Relaxed point defects in MgGa2GeN4 (I-42m)

Each is one defect in a periodic cell, named by the atoms that it adds and removes. Nearby atoms may have rearranged, and its site needn't be the most stable one. Unless it was free, the lattice is the bulk crystal's, which may come from another functional.

One interstitial Cu atom (CuGa16Ge8Mg8N32), relaxed in r2SCAN with the lattice free:
65
Lattice="-9.2027 -0.0068 0 4.5979 -4.5979 8.909 18.4054 0.0137 17.818" pbc="T T T"
Cu -0.015 -0.019 2.04
Ga -6.798 -0.02 2.215
Ga -2.435 -0.025 2.215
N -5.659 -1.108 3.333
N -1.105 -1.109 3.388
Ge -4.617 -0.022 4.454
Ge -0.015 -0.019 4.558
N -3.548 -1.08 5.56
N 1.064 -1.098 5.601
Ga -4.621 -2.303 6.646
Ga -0.025 -2.328 6.681
Ga -2.324 -0.029 6.681
Ga 2.294 -0.009 6.681
N -3.353 -3.357 7.723
N 1.214 -3.39 7.767
N -1.25 -1.253 7.778
N 3.356 -1.248 7.767
Ge -2.316 -2.32 8.888
Ge 2.271 -2.306 8.867
Mg -0.015 -0.019 8.886
Mg 4.586 -0.016 8.874
N -1.23 -3.372 10.004
N 3.326 -3.36 9.994
N 1.217 -1.251 10.007
N 5.834 -1.227 10.004
Ga -0.015 -2.297 11.118
Ga 4.589 -2.197 11.124
Ga 2.262 -0.019 11.118
Ga 6.91 -0.012 11.118
N 1.024 -3.535 12.242
N 3.501 -1.058 12.242
N 8.125 -1.074 12.231
N 5.672 -3.527 12.297
Mg 2.286 -2.32 13.355
Mg 6.905 -2.294 13.37
Ge 4.586 -0.016 13.363
Ge 9.187 -0.012 13.354
N 8.115 -3.556 14.469
N 3.503 -3.538 14.51
N 5.644 -1.084 14.469
N 10.252 -1.077 14.474
Ga 4.592 -2.308 15.59
Ga 9.188 -2.333 15.555
Ga 6.867 -0.012 15.555
Ga 11.508 -0.013 15.555
N 7.921 -1.279 16.632
N 5.817 -3.383 16.687
N 10.415 -3.381 16.676
N 12.556 -1.239 16.676
Mg 9.187 -0.012 17.541
Ge 6.883 -2.316 17.797
Ge 11.499 -2.324 17.776
Mg 13.789 -0.009 17.783
N 7.936 -3.402 18.913
N 12.553 -3.378 18.915
N 10.444 -1.269 18.903
N 15 -1.257 18.913
Ga 9.181 -2.432 20.033
Ga 13.785 -2.333 20.027
N 14.848 -3.548 21.14
N 10.269 -3.571 21.151
Mg 11.485 -2.309 22.264
Mg 16.068 -2.328 22.279
N 12.72 -3.545 23.383
N 17.329 -3.538 23.378

One interstitial F atom (FGa20Ge10Mg10N40, charge +1), loosely relaxed in r2SCAN:
81
Lattice="-4.5741 0 8.8146 -9.1482 4.5741 0 -6.8612 -6.8612 -4.4073" pbc="T T T"
Mg -16.004 -2.274 -4.354
N -8.041 -5.617 -3.255
N -10.241 -3.515 -3.278
Ga -6.69 -4.497 -2.382
Ga -11.404 -4.649 -2.198
Ga -9.135 -2.317 -2.198
Ga -11.42 0.088 -2.166
Ga -13.77 -2.682 -2.142
N -13.934 -0.874 -2.131
N -7.851 -3.403 -1.156
N -10.34 -5.812 -1.079
N -12.486 -3.489 -1.059
N -10.413 -1.245 -1.135
N -5.782 -1.206 -1.115
N -7.954 1.175 -1.128
N -12.483 1.305 -1.109
F -15.389 -1.081 -0.444
Mg -13.705 -0.032 -0.159
Mg -9.119 -4.572 -0.002
Ge -11.467 -2.302 -0.001
Ge -6.835 -2.3 -0.024
Mg -9.176 -0.027 -0.017
Mg -4.566 -0.033 0.026
Ge -6.883 2.19 -0.003
Ge -11.426 2.328 0.01
Ge -16.293 -2.488 0.303
N -5.763 -3.387 1.07
N -10.372 -3.346 1.098
N -12.579 -1.245 1.082
N -7.917 -1.217 1.069
N -3.328 -1.203 1.15
N -10.4 1.197 1.095
N -5.791 1.183 1.123
N -8.001 3.229 1.09
N -14.989 -3.412 1.18
N -17.222 -1.249 1.268
Ga -11.456 -4.556 2.195
Ga -13.785 -2.277 2.235
Ga -4.58 -2.299 2.184
Ga -9.157 -2.238 2.156
Ga -16.009 0.013 2.187
Ga -11.495 -0.003 2.159
Ga -6.865 -0.025 2.208
Ga -2.269 0.023 2.224
Ga -9.2 2.197 2.224
Ga -18.415 -2.305 2.33
N -8.058 -3.439 3.223
N -10.231 -1.02 3.239
N -12.692 -3.498 3.284
N -14.871 -1.075 3.345
N -5.629 -1.073 3.29
N -12.693 1.039 3.285
N -8.083 1.055 3.303
N -10.222 3.486 3.321
N -10.276 -5.591 3.353
N -17.27 -3.521 3.37
Ge -9.195 -4.409 4.303
Mg -11.5 -2.191 4.313
Ge -13.717 -4.569 4.43
Mg -6.861 -2.261 4.398
Ge -13.762 0.003 4.418
Ge -9.166 -0.003 4.404
Ge -4.569 -0.014 4.419
Mg -11.499 2.231 4.416
Mg -16.097 -2.263 4.505
Mg -6.893 2.214 4.485
N -10.215 -3.278 5.361
N -12.694 -1.069 5.515
N -8.059 -1.03 5.505
N -5.627 1.049 5.539
N -14.803 1.096 5.515
N -10.234 1.063 5.531
N -12.659 3.489 5.541
N -17.413 -0.836 5.621
Ga -9.129 -2.228 6.586
Ga -11.455 -0.032 6.603
Ga -6.844 -0.004 6.63
Ga -13.734 2.284 6.628
Ga -9.186 2.217 6.712
N -5.762 -1.193 7.728
N -7.917 1.191 7.751

One interstitial F atom (FGa20Ge10Mg10N40, charge +3), loosely relaxed in r2SCAN:
81
Lattice="-4.5741 0 8.8146 -9.1482 4.5741 0 -6.8612 -6.8612 -4.4073" pbc="T T T"
Mg -15.976 -2.256 -4.355
N -8.081 -5.633 -3.281
N -10.24 -3.521 -3.26
N -13.808 -1.272 -2.782
Ga -6.945 -4.404 -2.387
Ga -11.386 -4.668 -2.184
Ga -9.168 -2.292 -2.193
Ga -11.314 0.106 -2.095
Ga -13.79 -2.943 -1.97
N -10.332 -5.821 -1.07
N -7.92 -3.357 -1.108
N -10.424 -1.254 -1.108
N -5.8 -1.204 -1.107
N -12.536 1.219 -1.121
N -7.953 1.203 -1.12
N -12.448 -3.562 -0.932
F -15.115 -1.13 -0.776
Mg -9.157 -4.556 0.019
Ge -6.859 -2.263 -0.001
Mg -9.164 -0.001 -0.007
Mg -4.586 -0.016 0.024
Ge -6.875 2.213 -0.005
Ge -11.451 2.3 0.02
Ge -11.457 -2.3 0.055
Mg -13.713 0.049 0.054
Ge -16.234 -2.441 0.231
N -10.367 -3.33 1.137
N -5.802 -3.34 1.106
N -12.569 -1.236 1.11
N -7.925 -1.174 1.076
N -3.356 -1.217 1.134
N -10.427 1.172 1.103
N -5.796 1.211 1.135
N -8.028 3.212 1.121
N -14.974 -3.375 1.154
N -17.138 -1.2 1.19
Ga -9.157 -2.187 2.15
Ga -11.472 -4.555 2.192
Ga -13.768 -2.273 2.243
Ga -4.593 -2.272 2.217
Ga -16.008 0.045 2.21
Ga -11.491 -0.004 2.213
Ga -6.867 -0.005 2.223
Ga -2.295 0.002 2.215
Ga -9.242 2.164 2.236
Ga -18.368 -2.28 2.272
N -8.055 -3.374 3.211
N -10.243 -5.576 3.307
N -12.691 -3.495 3.303
N -5.637 -1.051 3.307
N -14.846 -1.047 3.329
N -10.237 -1.034 3.285
N -12.694 1.063 3.3
N -8.093 1.06 3.325
N -10.21 3.507 3.306
N -17.269 -3.484 3.364
Ge -9.249 -4.315 4.209
Ge -13.749 -4.573 4.408
Mg -15.98 -2.315 4.421
Mg -11.505 -2.195 4.36
Mg -6.861 -2.233 4.416
Ge -13.751 0.018 4.424
Ge -9.171 -0.003 4.433
Ge -4.569 -0.01 4.434
Mg -11.486 2.254 4.424
Mg -6.904 2.142 4.581
N -17.359 -0.831 5.445
N -10.245 -3.369 5.464
N -12.705 -1.058 5.538
N -8.08 -1.047 5.536
N -14.81 1.103 5.525
N -10.242 1.074 5.537
N -12.646 3.502 5.544
N -5.621 1.012 5.59
Ga -9.155 -2.227 6.614
Ga -11.459 -0.011 6.614
Ga -13.723 2.317 6.639
Ga -6.858 -0.026 6.662
Ga -9.203 2.243 6.686
N -7.944 1.207 7.729
N -5.784 -1.217 7.756

One interstitial F atom (FGa20Ge10Mg10N40, charge +2, atomic moments summing to 0.7 μB), loosely relaxed in r2SCAN:
81
Lattice="-4.5741 0 8.8146 -9.1482 4.5741 0 -6.8612 -6.8612 -4.4073" pbc="T T T"
Mg -16.005 -2.28 -4.365
N -8.049 -5.627 -3.264
N -10.237 -3.523 -3.275
Ga -6.834 -4.419 -2.386
N -13.787 -0.986 -2.311
Ga -11.379 -4.675 -2.197
Ga -9.158 -2.299 -2.204
Ga -13.727 -2.811 -2.084
Ga -11.363 0.112 -2.132
N -10.331 -5.826 -1.071
N -7.898 -3.368 -1.131
N -10.423 -1.242 -1.128
N -5.794 -1.207 -1.11
N -7.959 1.186 -1.121
N -12.51 1.27 -1.115
N -12.447 -3.535 -1.012
F -15.341 -1.097 -0.6
Mg -13.73 -0.011 -0.096
Mg -9.135 -4.57 0.011
Ge -11.457 -2.302 0.022
Ge -6.852 -2.282 -0.009
Mg -9.172 -0.018 -0.005
Mg -4.576 -0.024 0.022
Ge -6.88 2.197 -0.004
Ge -11.445 2.318 0.019
Ge -16.269 -2.466 0.27
N -5.781 -3.374 1.077
N -10.37 -3.343 1.114
N -12.582 -1.239 1.074
N -7.923 -1.2 1.08
N -3.345 -1.205 1.144
N -10.41 1.194 1.099
N -5.794 1.193 1.129
N -7.999 3.239 1.114
N -14.981 -3.393 1.165
N -17.189 -1.236 1.241
Ga -11.46 -4.558 2.2
Ga -13.776 -2.274 2.232
Ga -4.589 -2.291 2.195
Ga -9.159 -2.22 2.156
Ga -16.01 0.023 2.197
Ga -11.496 -0.003 2.172
Ga -6.866 -0.017 2.217
Ga -2.276 0.007 2.226
Ga -9.213 2.189 2.232
Ga -18.394 -2.291 2.314
N -8.061 -3.418 3.221
N -12.692 -3.495 3.289
N -14.858 -1.066 3.333
N -5.633 -1.065 3.299
N -10.234 -1.023 3.252
N -12.693 1.048 3.286
N -8.088 1.057 3.313
N -10.22 3.488 3.32
N -10.26 -5.587 3.351
N -17.271 -3.514 3.366
Ge -9.214 -4.368 4.279
Mg -11.503 -2.186 4.323
Ge -13.726 -4.571 4.417
Mg -6.863 -2.25 4.403
Ge -13.756 0.005 4.412
Ge -9.172 0 4.414
Ge -4.567 -0.019 4.43
Mg -11.496 2.238 4.42
Mg -16.049 -2.286 4.463
Mg -6.893 2.184 4.521
N -10.241 -3.309 5.406
N -12.699 -1.062 5.521
N -8.07 -1.037 5.515
N -17.379 -0.858 5.545
N -14.804 1.097 5.513
N -10.24 1.066 5.535
N -5.622 1.034 5.562
N -12.652 3.493 5.551
Ga -9.143 -2.218 6.596
Ga -11.459 -0.022 6.608
Ga -6.852 -0.014 6.64
Ga -13.73 2.296 6.63
Ga -9.189 2.227 6.695
N -5.781 -1.213 7.734
N -7.926 1.198 7.74

One interstitial F atom (FGa38Ge19Mg19N76, charge -1), relaxed in r2SCAN:
153
Lattice="-2.2871 11.4353 -4.4073 9.1482 0 8.8146 9.1482 4.5741 -8.8146" pbc="T T T"
Ga 6.879 13.73 -11.024
N 7.94 12.506 -9.917
Mg 9.147 9.148 -8.818
Ge 6.865 11.432 -8.82
Mg 4.592 13.743 -8.789
Mg 9.148 13.733 -8.824
N 7.941 5.813 -7.701
N 5.788 7.929 -7.703
N 10.371 7.933 -7.712
N 3.351 10.345 -7.681
N 7.931 10.362 -7.705
N 5.804 12.5 -7.702
N 10.351 12.504 -7.725
Ga 11.431 13.74 -6.654
Ga 6.864 4.597 -6.611
Ga 4.574 6.858 -6.607
Ga 9.153 6.872 -6.615
Ga 6.86 9.147 -6.614
Ga 11.444 9.149 -6.623
Ga 4.577 11.432 -6.621
Ga 9.142 11.441 -6.619
Ga 6.863 13.727 -6.625
N 12.689 12.695 -5.68
N 8.09 3.52 -5.518
N 5.643 5.658 -5.5
N 10.225 5.654 -5.524
N 3.503 8.073 -5.51
N 8.078 8.081 -5.519
N 12.66 8.063 -5.549
N 1.064 10.214 -5.52
N 5.643 10.215 -5.519
N 10.21 10.21 -5.534
N 3.511 12.656 -5.527
N 8.065 12.661 -5.538
N 10.21 14.792 -5.525
Ge 4.571 4.581 -4.404
Ge 9.155 4.584 -4.414
Mg 2.283 6.86 -4.401
Mg 6.863 6.869 -4.402
Mg 11.439 6.874 -4.417
Ge 4.574 9.147 -4.41
Ge 13.732 9.113 -4.416
Ge -0.004 9.151 -4.408
Ge 9.145 9.151 -4.408
Mg 2.288 11.434 -4.424
Mg 6.866 11.437 -4.416
Mg 11.431 11.435 -4.444
Ge 9.114 13.736 -4.411
Ge 13.702 13.707 -4.4
N 5.641 3.522 -3.287
N 10.222 3.516 -3.304
N 3.502 5.649 -3.288
N 8.083 5.648 -3.299
N 12.651 5.657 -3.305
N 1.065 8.083 -3.295
N 5.64 8.082 -3.294
N 10.21 8.075 -3.305
N 14.82 8.053 -3.309
N 12.669 10.097 -3.288
N -1.054 10.234 -3.298
N 3.504 10.22 -3.305
N 8.067 10.208 -3.299
F 12.477 12.476 -3.349
N 5.647 12.656 -3.305
N 10.098 12.672 -3.284
N 14.875 12.671 -3.301
N 12.669 14.877 -3.297
Ga 4.573 2.285 -2.214
Ga 2.285 4.573 -2.206
Ga 6.861 4.586 -2.208
Ga 11.439 4.581 -2.207
Ga 16.008 4.574 -2.197
Ga -0.006 6.862 -2.206
Ga 4.57 6.867 -2.201
Ga 9.152 6.864 -2.21
Ga 13.729 6.868 -2.206
Ga 6.856 9.149 -2.203
Ga 11.435 9.128 -2.2
Ga 16.008 9.144 -2.209
Ga 2.285 9.155 -2.207
Ga 4.575 11.437 -2.214
Ga 9.127 11.435 -2.199
Ga 13.712 11.443 -2.197
Ga 11.444 13.713 -2.195
N 1.205 1.218 -1.106
N 3.354 3.354 -1.117
N 7.932 3.361 -1.124
N 1.213 5.79 -1.118
N 5.798 5.803 -1.115
N 10.366 5.796 -1.116
N 14.94 5.801 -1.113
N 3.352 7.938 -1.11
N 7.94 7.934 -1.121
N 12.504 7.914 -1.098
N 17.08 7.93 -1.111
N 1.22 10.38 -1.118
N 5.784 10.367 -1.112
N 10.368 10.369 -1.11
N 14.949 10.354 -1.105
N 7.911 12.506 -1.1
N 12.517 12.516 -0.97
Ge 2.284 2.287 -0.01
Ge 6.869 2.289 -0.013
Mg 4.578 4.573 -0.019
Mg 9.139 4.586 -0.012
Mg 13.719 4.581 -0.004
Mg 18.284 4.57 0.005
Ge 2.281 6.861 -0.008
Ge 6.876 6.868 -0.009
Ge 11.434 6.855 0.006
Ge 16.01 6.863 0
Mg 13.716 9.148 -0.002
Mg 4.568 9.153 0.013
Mg 9.151 9.153 -0.001
Ge 6.852 11.435 0.004
Ge 11.431 11.43 0.033
N 3.361 1.22 1.09
N 5.801 3.361 1.092
N 10.339 3.388 1.106
N 3.356 5.782 1.084
N 7.933 5.796 1.107
N 12.5 5.792 1.119
N 5.816 7.932 1.086
N 10.363 7.926 1.111
N 3.35 10.403 1.085
N 7.926 10.366 1.107
N 10.347 12.498 1.134
Ga 2.294 0.013 2.193
Ga 4.58 2.29 2.175
Ga 9.151 2.294 2.201
Ga 6.861 4.578 2.199
Ga 11.431 4.574 2.208
Ga 4.585 6.861 2.162
Ga 9.146 6.863 2.205
Ga 11.43 9.137 2.212
Ga 6.851 9.153 2.205
Ga 9.133 11.433 2.21
N 5.645 1.081 3.272
N 8.079 3.509 3.292
N 12.644 3.516 3.309
N 5.637 5.637 3.286
N 10.213 5.648 3.302
N 8.082 8.083 3.289
N 5.643 10.223 3.292
Ge 4.575 0.025 4.391
Mg 6.873 2.276 4.394
Mg 11.436 2.279 4.406
Ge 9.147 4.574 4.407
Mg 6.863 6.859 4.398
N 8.076 1.068 5.52
N 10.216 3.503 5.516
N 8.08 5.64 5.516
Ga 9.144 2.285 6.61

One interstitial Ag atom (AgGa20Ge10Mg10N40, charge +1), relaxed in r2SCAN:
81
Lattice="-4.5741 0 8.8146 -9.1482 4.5741 0 -6.8612 -6.8612 -4.4073" pbc="T T T"
N -8.153 -5.694 -3.306
N -10.236 -3.52 -3.276
Ga -11.426 -4.614 -2.189
Ga -7.059 -4.617 -2.203
Ga -13.75 -2.498 -2.2
Ga -9.158 -2.301 -2.209
Ga -11.256 0.022 -2.216
Mg -13.734 -0.013 -1.707
N -15.061 -1.353 -1.228
N -12.403 1.323 -1.238
N -10.359 -5.804 -1.086
N -12.487 -3.405 -1.079
N -7.966 -3.354 -1.084
N -10.349 -1.24 -1.09
N -5.821 -1.194 -1.089
N -7.944 1.204 -1.119
Mg -9.142 -4.606 0.036
Ge -16.032 -2.326 0.027
Ge -11.389 -2.348 0.019
Ge -6.917 -2.246 0.014
Mg -9.16 0.014 0.017
Mg -4.587 -0.002 0.031
Ge -6.863 2.24 -0.009
Ge -11.433 2.298 0.016
Mg -9.155 4.564 0.032
Ag -13.733 -0.019 0.689
N -14.944 -3.369 1.137
N -10.32 -3.4 1.143
N -17.074 -1.237 1.141
N -7.975 -1.18 1.132
N -3.376 -1.234 1.121
N -10.385 1.208 1.117
N -5.799 1.204 1.129
N -7.959 3.284 1.083
N -5.974 -3.193 1.275
N -12.339 -1.41 1.281
Ga -11.429 -4.573 2.237
Ga -18.297 -2.301 2.229
Ga -9.148 -2.281 2.23
Ga -6.873 0.002 2.229
Ga -2.317 -0.043 2.236
Ga -9.181 2.269 2.218
Ga -13.733 -2.347 2.275
Ga -4.583 -2.247 2.26
Ga -16.053 -0.016 2.259
Ga -11.388 -0.013 2.252
N -10.22 -5.661 3.334
N -17.234 -3.51 3.331
N -14.812 -1.088 3.349
N -5.647 -1.032 3.343
N -12.642 1.062 3.308
N -8.082 1.094 3.306
N -10.247 3.47 3.323
N -12.648 -3.548 3.366
N -8.101 -3.503 3.359
N -10.192 -1.081 3.362
Ge -13.769 -4.6 4.416
Ge -9.165 -4.584 4.401
Mg -11.422 -2.311 4.448
Mg -6.853 -2.275 4.426
Ge -13.694 -0.015 4.401
Ge -9.14 0.039 4.416
Ge -4.574 0.018 4.446
Mg -11.456 2.277 4.441
Mg -16.039 -2.291 4.466
Mg -6.862 2.269 4.454
N -12.653 -1.09 5.527
N -8.046 -1.007 5.505
N -14.731 1.091 5.49
N -10.228 1.07 5.537
N -12.651 3.517 5.542
N -10.202 -3.548 5.638
N -17.268 -1.052 5.634
N -5.629 1.084 5.56
Ga -9.131 -2.101 6.603
Ga -11.457 0.005 6.605
Ga -6.838 0.019 6.642
Ga -13.713 2.314 6.629
Ga -9.166 2.281 6.63
N -5.781 -1.207 7.728
N -7.959 1.204 7.71

One interstitial Ag atom (AgGa20Ge10Mg10N40, charge +3), relaxed in r2SCAN:
81
Lattice="-4.5741 0 8.8146 -9.1482 4.5741 0 -6.8612 -6.8612 -4.4073" pbc="T T T"
N -8.125 -5.686 -3.289
N -10.234 -3.512 -3.291
Ga -11.422 -4.62 -2.204
Ga -7.058 -4.589 -2.184
Ga -13.714 -2.501 -2.185
Ga -9.162 -2.294 -2.231
Ga -11.238 0.003 -2.197
Mg -13.718 -0.013 -1.787
N -10.368 -5.803 -1.088
N -12.477 -3.42 -1.078
N -7.986 -3.345 -1.089
N -14.988 -1.28 -1.067
N -10.329 -1.241 -1.082
N -5.836 -1.173 -1.096
N -7.95 1.216 -1.106
N -12.451 1.268 -1.1
Mg -9.163 -4.603 0.033
Ge -11.368 -2.368 -0.019
Ge -6.943 -2.223 -0.03
Mg -9.143 0.016 0.028
Mg -4.589 0.015 0.028
Ge -6.865 2.257 -0.001
Mg -9.159 4.558 0.023
Ge -16.045 -2.342 0.073
Ge -11.41 2.312 0.06
Ag -13.739 -0.021 0.745
N -14.943 -3.39 1.144
N -17.097 -1.237 1.141
N -7.957 -1.202 1.148
N -3.369 -1.214 1.128
N -10.364 1.21 1.139
N -5.808 1.211 1.129
N -7.958 3.313 1.11
N -10.342 -3.385 1.155
N -5.968 -3.206 1.209
N -12.354 -1.397 1.22
Ga -11.435 -4.591 2.231
Ga -18.313 -2.321 2.222
Ga -9.153 -2.284 2.231
Ga -4.593 -2.197 2.247
Ga -6.872 0.014 2.229
Ga -2.311 -0.019 2.246
Ga -9.154 2.27 2.239
Ga -13.725 -2.401 2.272
Ga -16.103 -0.016 2.251
Ga -11.346 -0.021 2.254
N -12.675 1.041 3.232
N -10.225 -5.668 3.322
N -17.241 -3.511 3.324
N -14.791 -1.071 3.271
N -5.664 -1.04 3.336
N -8.081 1.075 3.318
N -10.217 3.497 3.312
N -12.629 -3.546 3.365
N -8.099 -3.499 3.351
N -10.196 -1.096 3.362
Ge -13.757 -4.598 4.421
Ge -9.169 -4.595 4.381
Mg -16.032 -2.294 4.428
Mg -6.863 -2.27 4.432
Ge -13.709 -0.012 4.385
Ge -9.143 0.027 4.428
Ge -4.576 0.01 4.44
Mg -11.455 2.279 4.401
Mg -11.421 -2.312 4.463
Mg -6.858 2.25 4.455
N -12.662 -1.072 5.513
N -8.054 -1.025 5.528
N -14.752 1.086 5.492
N -10.237 1.075 5.521
N -12.656 3.496 5.522
N -10.193 -3.548 5.638
N -17.251 -1.054 5.623
N -5.631 1.066 5.56
Ga -9.15 -2.092 6.631
Ga -11.471 0.033 6.597
Ga -6.842 0.018 6.648
Ga -13.711 2.306 6.625
Ga -9.172 2.269 6.641
N -5.798 -1.23 7.721
N -7.947 1.205 7.717

One interstitial Ag atom (AgGa20Ge10Mg10N40, charge -1), loosely relaxed in r2SCAN:
81
Lattice="-4.5741 0 8.8146 -9.1482 4.5741 0 -6.8612 -6.8612 -4.4073" pbc="T T T"
Mg -15.999 -2.288 -4.393
N -8.074 -5.662 -3.295
N -10.222 -3.558 -3.301
Ga -9.154 -2.316 -2.253
Ga -11.434 -4.64 -2.229
Ga -6.889 -4.574 -2.223
Ga -13.727 -2.337 -2.213
Ga -11.423 -0.003 -2.214
N -12.49 -3.414 -1.156
N -14.98 -1.267 -1.17
N -10.344 -1.241 -1.167
N -12.465 1.28 -1.17
N -10.363 -5.816 -1.115
N -7.962 -3.362 -1.147
N -5.796 -1.18 -1.144
N -7.939 1.223 -1.132
Mg -13.726 0.012 -0.338
Ge -11.362 -2.373 -0.08
Ge -6.936 -2.216 -0.081
Mg -9.173 0.011 -0.054
Mg -9.131 -4.605 -0.035
Ge -15.995 -2.292 0.012
Mg -4.576 0 -0.026
Ge -11.434 2.307 -0.003
Ge -6.871 2.261 -0.011
N -5.918 -3.226 1.036
N -12.371 -1.343 1.03
N -14.94 -3.399 1.097
N -10.316 -3.408 1.091
N -17.107 -1.249 1.103
N -7.986 -1.179 1.083
N -3.34 -1.176 1.093
N -10.334 1.247 1.08
N -5.802 1.184 1.084
N -7.927 3.338 1.094
Ag -13.739 -0.015 1.979
Ga -11.396 -4.59 2.205
Ga -13.704 -2.448 2.226
Ga -18.303 -2.294 2.231
Ga -9.151 -2.288 2.184
Ga -4.583 -2.126 2.214
Ga -16.173 0 2.225
Ga -11.284 0.008 2.209
Ga -6.899 0.007 2.183
Ga -2.264 -0.006 2.215
Ga -9.14 2.3 2.205
N -10.204 -5.649 3.326
N -12.606 -3.558 3.334
N -17.237 -3.526 3.3
N -8.121 -3.476 3.341
N -10.176 -1.084 3.324
N -5.683 -1.016 3.321
N -8.081 1.083 3.29
N -10.203 3.507 3.306
N -12.574 1.165 3.44
N -14.872 -1.162 3.478
Ge -13.717 -4.609 4.415
Ge -9.167 -4.57 4.444
Mg -11.427 -2.28 4.407
Mg -6.856 -2.283 4.412
Ge -9.124 0.018 4.415
Ge -4.577 0.019 4.426
Mg -6.845 2.27 4.392
Mg -16.078 -2.356 4.492
Ge -13.716 0.008 4.536
Mg -11.383 2.353 4.482
N -10.224 -3.492 5.547
N -12.62 -1.084 5.546
N -8.054 -1.046 5.514
N -10.193 1.079 5.523
N -5.636 1.088 5.531
N -12.664 3.531 5.542
N -17.254 -1.066 5.557
N -14.801 1.105 5.559
Ga -9.146 -2.237 6.587
Ga -11.424 0.03 6.595
Ga -6.846 0.011 6.616
Ga -13.728 2.322 6.628
Ga -9.144 2.277 6.625
N -5.786 -1.189 7.722
N -7.926 1.214 7.702

One interstitial Ag atom (AgGa20Ge10Mg10N40, atomic moments summing to 0.7 μB), relaxed in r2SCAN:
81
Lattice="-4.5741 0 8.8146 -9.1482 4.5741 0 -6.8612 -6.8612 -4.4073" pbc="T T T"
Mg -15.981 -2.282 -4.395
N -8.072 -5.673 -3.291
N -10.209 -3.557 -3.325
Ga -11.43 0.012 -2.397
Ga -9.072 -2.372 -2.278
Ga -11.426 -4.608 -2.226
Ga -6.85 -4.602 -2.22
Ga -13.695 -2.28 -2.193
N -10.282 -1.377 -1.219
N -12.58 1.384 -1.192
N -10.359 -5.778 -1.095
N -12.516 -3.417 -1.136
N -7.894 -3.393 -1.113
N -14.946 -1.247 -1.117
N -5.836 -1.197 -1.124
N -7.912 1.253 -1.145
Mg -9.118 -4.591 0.004
Ge -11.423 -2.455 0.004
Ge -16.01 -2.286 0.028
Ge -6.864 -2.289 -0.004
Mg -13.877 0 0.023
Ag -11.437 -0.012 -0.005
Mg -8.99 0.007 -0.011
Mg -4.607 0.002 -0.021
Ge -6.852 2.301 -0.003
Ge -11.441 2.466 -0.002
N -14.965 -3.387 1.12
N -10.333 -3.421 1.146
N -5.815 -3.333 1.149
N -17.064 -1.211 1.134
N -7.912 -1.23 1.133
N -3.387 -1.147 1.141
N -5.801 1.21 1.094
N -7.893 3.385 1.111
N -12.572 -1.38 1.226
N -10.301 1.386 1.19
Ga -11.443 -4.609 2.223
Ga -18.291 -2.285 2.209
Ga -9.145 -2.29 2.203
Ga -4.576 -2.266 2.208
Ga -16.022 0.005 2.238
Ga -6.849 0.01 2.214
Ga -2.279 0.018 2.239
Ga -13.796 -2.365 2.278
Ga -9.079 2.365 2.257
Ga -11.43 0.011 2.394
N -10.215 -5.654 3.298
N -12.668 -3.562 3.317
N -17.222 -3.506 3.292
N -8.084 -3.494 3.313
N -14.818 -1.073 3.331
N -10.187 -1.086 3.332
N -5.635 -1.05 3.302
N -12.674 1.105 3.332
N -8.06 1.082 3.301
N -10.215 3.527 3.329
Ge -13.728 -4.64 4.402
Ge -9.167 -4.569 4.388
Mg -16.011 -2.32 4.422
Mg -11.446 -2.318 4.37
Mg -6.866 -2.257 4.391
Ge -13.725 -0.005 4.404
Ge -9.13 0.026 4.403
Ge -4.569 0.014 4.411
Mg -11.434 2.316 4.423
Mg -6.866 2.283 4.426
N -10.242 -3.516 5.493
N -17.246 -1.081 5.478
N -12.633 -1.079 5.475
N -8.08 -1.047 5.494
N -14.767 1.111 5.479
N -10.226 1.071 5.499
N -5.643 1.077 5.509
N -12.65 3.526 5.52
Ga -9.226 -2.226 6.54
Ga -11.449 0.01 6.577
Ga -6.868 0.015 6.578
Ga -13.721 2.314 6.608
Ga -9.168 2.267 6.613
N -5.766 -1.15 7.677
N -7.948 1.188 7.687
